Relaxed surfaces of SrSb2Ta2O9 (R32)

Miller indices refer to the conventional cell with roughly a = 5.6 Å, c = 24.7 Å. A slab's termination, or an adsorbate's site, needn't be the most stable one. Unless it was free, the lattice is the bulk crystal's, which may come from another functional.

A (0001) slab (18 O, 4 Sb, 2 Sr and 4 Ta atoms), relaxed in r2SCAN:
28
Lattice="5.5898 0 0 -2.7949 4.8409 0 0 0 30.6175" pbc="T T F"
Sb 0 0 7.702
O 0.174 1.584 8.797
O -1.51 3.898 8.797
O 1.336 4.199 8.797
Ta 0 3.227 9.868
Sr 0 0 11.021
O 2.643 0 11.019
O -1.321 2.289 11.019
O 1.473 2.552 11.019
Ta 2.795 1.614 12.17
O 4.133 0.647 13.241
O 1.288 0.938 13.241
O 2.963 3.256 13.241
Sb 0 0 14.34
Sb 0 3.227 16.277
O 1.288 2.289 17.376
O -1.457 2.581 17.376
O 0.168 4.812 17.376
Ta 2.795 1.614 18.448
O 1.473 0.675 19.599
O 4.269 0.938 19.599
Sr 0 3.227 19.597
O 2.643 3.227 19.599
Ta 0 0 20.75
O 0.174 1.643 21.82
O -1.459 3.869 21.82
O 1.285 4.17 21.82
Sb 0 3.227 22.916
